Relaxed structures: KVCl6

A uniaxial stress strained KVCl6 along [111]. Positive strain is tensile. Indices refer to the conventional cell of the ordered crystal (F-43m). The atoms and the rest of the lattice relaxed, so that the only stress is the imposed one.

KVCl6 (F-43m), relaxed in HSE06 (VASP):
{"group": "F-43m", "cell": {"a": 9.881}, "sites": [["Cl", "24g", 0.0227, 0.25, 0.75], ["K", "4a", 0, 0, 0], ["V", "4d", 0.25, 0.25, 0.75]]}

KVCl6 (F-43m), relaxed in PBEsol (VASP):
{"group": "F-43m", "cell": {"a": 9.574}, "sites": [["Cl", "24g", 0.0147, 0.25, 0.75], ["K", "4a", 0, 0, 0], ["V", "4d", 0.25, 0.25, 0.75]]}

KVCl6 (F-43m), relaxed in r2SCAN (VASP):
{"group": "F-43m", "cell": {"a": 9.664}, "sites": [["Cl", "24g", 0.0159, 0.25, 0.75], ["K", "4a", 0, 0, 0], ["V", "4d", 0.25, 0.25, 0.75]]}

KVCl6 (F-43m), -2% uniaxial strain along [111], relaxed in HSE06 (VASP):
{"group": "R3m", "cell": {"a": 7.045, "c": 16.78}, "sites": [["Cl", "9b", 0.0328, 0.5164, 0.4937], ["Cl", "9b", 0.1828, 0.3657, 0.3393], ["K", "3a", 0, 0, 0.0022], ["V", "3a", 0, 0, 0.7489]]}

KVCl6 (F-43m), -2% uniaxial strain along [111], relaxed in PBEsol (VASP):
{"group": "R3m", "cell": {"a": 6.818, "c": 16.252}, "sites": [["Cl", "9b", 0.0219, 0.511, 0.4964], ["Cl", "9b", 0.1773, 0.3545, 0.3366], ["K", "3a", 0, 0, 0.0022], ["V", "3a", 0, 0, 0.7488]]}

KVCl6 (F-43m), -2% uniaxial strain along [111], relaxed in r2SCAN (VASP):
{"group": "R3m", "cell": {"a": 6.876, "c": 16.402}, "sites": [["Cl", "9b", 0.0231, 0.5115, 0.4959], ["Cl", "9b", 0.178, 0.3559, 0.337], ["K", "3a", 0, 0, 0.0021], ["V", "3a", 0, 0, 0.749]]}

KVCl6 (F-43m), -1% uniaxial strain along [111], relaxed in HSE06 (VASP):
{"group": "R3m", "cell": {"a": 7.012, "c": 16.951}, "sites": [["Cl", "9b", 0.0313, 0.5157, 0.493], ["Cl", "9b", 0.1822, 0.3645, 0.3401], ["K", "3a", 0, 0, 0.001], ["V", "3a", 0, 0, 0.7495]]}

KVCl6 (F-43m), -1% uniaxial strain along [111], relaxed in PBEsol (VASP):
{"group": "R3m", "cell": {"a": 6.793, "c": 16.418}, "sites": [["Cl", "9b", 0.0207, 0.5103, 0.4957], ["Cl", "9b", 0.1768, 0.3537, 0.3374], ["K", "3a", 0, 0, 0.0011], ["V", "3a", 0, 0, 0.7495]]}

KVCl6 (F-43m), -1% uniaxial strain along [111], relaxed in r2SCAN (VASP):
{"group": "R3m", "cell": {"a": 6.854, "c": 16.57}, "sites": [["Cl", "9b", 0.0221, 0.511, 0.4953], ["Cl", "9b", 0.1776, 0.3551, 0.3378], ["K", "3a", 0, 0, 0.001], ["V", "3a", 0, 0, 0.7495]]}

KVCl6 (F-43m), +1% uniaxial strain along [111], relaxed in HSE06 (VASP):
{"group": "R3m", "cell": {"a": 6.966, "c": 17.293}, "sites": [["Cl", "9b", 0.0293, 0.5147, 0.4918], ["Cl", "9b", 0.1814, 0.3628, 0.3417], ["K", "3a", 0, 0, 0.999], ["V", "3a", 0, 0, 0.7505]]}

KVCl6 (F-43m), +2% uniaxial strain along [111], relaxed in HSE06 (VASP):
{"group": "R3m", "cell": {"a": 6.949, "c": 17.465}, "sites": [["Cl", "9b", 0.0289, 0.5144, 0.9908], ["Cl", "9b", 0.1809, 0.3619, 0.8421], ["K", "3a", 0, 0, 0.0019], ["V", "3a", 0, 0, 0.2491]]}

KVCl6 (F-43m), +2% uniaxial strain along [111], relaxed in PBEsol (VASP):
{"group": "R3m", "cell": {"a": 6.737, "c": 16.915}, "sites": [["Cl", "9b", 0.0185, 0.5092, 0.9935], ["Cl", "9b", 0.1757, 0.3513, 0.8395], ["K", "3a", 0, 0, 0.0019], ["V", "3a", 0, 0, 0.2491]]}

KVCl6 (F-43m), +2% uniaxial strain along [111], relaxed in r2SCAN (VASP):
{"group": "R3m", "cell": {"a": 6.802, "c": 17.072}, "sites": [["Cl", "9b", 0.0201, 0.51, 0.9932], ["Cl", "9b", 0.1765, 0.3531, 0.8398], ["K", "3a", 0, 0, 0.0018], ["V", "3a", 0, 0, 0.2492]]}

KVCl6 (F-43m), +2% uniaxial strain along [111], other dimensions held, relaxed in HSE06 (VASP):
{"group": "R3m", "cell": {"a": 6.99, "c": 17.465}, "sites": [["Cl", "9b", 0.0305, 0.5153, 0.9909], ["Cl", "9b", 0.1818, 0.3636, 0.8422], ["K", "3a", 0, 0, 0.0014], ["V", "3a", 0, 0, 0.2493]]}

KVCl6 (F-43m), +2% uniaxial strain along [111], other dimensions held, relaxed in PBEsol (VASP):
{"group": "R3m", "cell": {"a": 6.77, "c": 16.915}, "sites": [["Cl", "9b", 0.0194, 0.5097, 0.4938], ["Cl", "9b", 0.1766, 0.3532, 0.3398], ["K", "3a", 0, 0, 0.9985], ["V", "3a", 0, 0, 0.7507]]}

KVCl6 (F-43m), +2% uniaxial strain along [111], other dimensions held, relaxed in r2SCAN (VASP):
{"group": "R3m", "cell": {"a": 6.833, "c": 17.072}, "sites": [["Cl", "9b", 0.021, 0.5105, 0.4935], ["Cl", "9b", 0.1773, 0.3546, 0.3401], ["K", "3a", 0, 0, 0.9986], ["V", "3a", 0, 0, 0.7506]]}
